Relaxed structures from a DFT study of a free-standing (101) film of 5 cation layers cut from non-polar orthorhombic (Pbcn) Hf0.5Zr0.5O2; indexed on a 4.9 × 5.7 × 5.2 Å cell, Hf and Zr in alternate planes, bare

They can include metastable forms, forms that only their symmetry keeps from distorting, and reference structures, such as a clean host or a free molecule. Many lattices were held, and may come from another functional. Learned potentials proposed many of the starting structures, and made any amorphous part.

A film (5 Hf, 20 O and 5 Zr atoms), relaxed in r2SCAN+rVV10:
30
Lattice="5.6945 0 0 0 7.185 0 0 0 22.2" pbc="T T F"
O 1.158 0.319 6.995
Zr 1.815 5.654 7.636
O 3.63 6.398 7.616
O 0.26 3.963 7.699
Hf 1.229 2.126 7.827
O 2.822 3.639 7.792
O 5.201 1.652 8.904
O 2.438 1.482 9.244
Zr 4.39 3.619 9.157
Hf 3.951 0.042 9.414
O 2.068 5.977 9.566
O 4.921 5.526 9.866
O 0.662 3.451 10.582
O 3.518 3.304 11.003
Hf 0.881 5.444 11.117
Zr 1.74 1.815 11.156
O 3.437 0.424 11.443
O 0.544 0.259 11.602
O 2.33 5.291 12.547
O 5.301 5.131 12.836
Hf 3.809 3.679 13.02
O 2.044 2.487 13.062
Zr 4.06 7 13.315
O 4.789 1.917 13.499
Zr 1.348 5.317 14.414
O 2.443 0.183 14.452
Hf 0.869 1.681 14.454
O 3.269 4.714 14.676
O 5.651 6.971 14.72
O 0.761 3.521 15.205

A film (5 Hf, 20 O and 5 Zr atoms), relaxed in r2SCAN+rVV10:
30
Lattice="5.6945 0 0 0 7.185 0 0 0 21.5" pbc="T T F"
O 2.576 7.091 6.993
O 5.647 6.973 7.151
O 0.568 3.391 7.302
Hf 1.149 1.408 7.526
Zr 1.453 5.366 7.636
O 3.248 4.522 7.865
Hf 3.989 7.099 8.636
O 2.835 1.819 8.682
O 5.508 1.464 9.018
Zr 4.631 3.47 9.023
O 5.216 5.514 9.265
O 1.999 6.375 9.304
O 0.931 3.639 10.206
Zr 2.085 1.916 10.69
O 3.634 0.334 10.814
O 3.782 3.26 10.796
Hf 0.923 5.616 10.846
O 0.878 0.457 11.672
O 2.377 5.247 12.217
O 5.187 5.217 12.304
O 2.204 2.47 12.628
Zr 3.916 6.925 12.793
O 4.577 1.642 13.045
Hf 3.98 3.582 12.964
Hf 0.81 1.366 13.617
Zr 1.244 5.191 13.983
O 2.36 0.012 14.055
O 0.205 3.425 14.141
O 5.548 6.795 14.258
O 3.009 4.393 14.507

A film (5 Hf, 20 O and 5 Zr atoms), relaxed in r2SCAN+rVV10:
30
Lattice="5.6945 0 0 0 7.185 0 0 0 21.9" pbc="T T F"
O 3.175 1.694 7.009
O 0.056 1.554 7.118
O 5.216 5.327 7.306
Zr 4.698 3.276 7.416
Hf 4.305 0.001 7.642
O 2.524 6.175 7.681
Zr 1.802 1.726 8.617
O 0.579 3.411 8.716
O 3.29 3.467 8.793
Hf 1.177 5.396 8.942
O 0.448 0.148 9.183
O 3.542 0.666 9.363
O 5.07 5.306 10.399
O 2.208 5.233 10.633
Hf 3.771 3.729 10.764
Zr 4.774 0.174 10.901
O 2.119 2.309 10.892
O 4.999 2.206 11.397
O 0.729 0.112 12.169
O 3.586 6.856 12.448
Hf 1.267 2.032 12.716
O 3.26 4.145 12.698
Zr 1.71 5.609 12.725
O 0.524 3.928 13.122
O 2.816 1.956 14.098
Zr 4.451 3.522 14.144
Hf 3.896 0.06 14.329
O 5.387 1.646 14.275
O 2.087 6.409 14.471
O 4.592 5.386 14.891
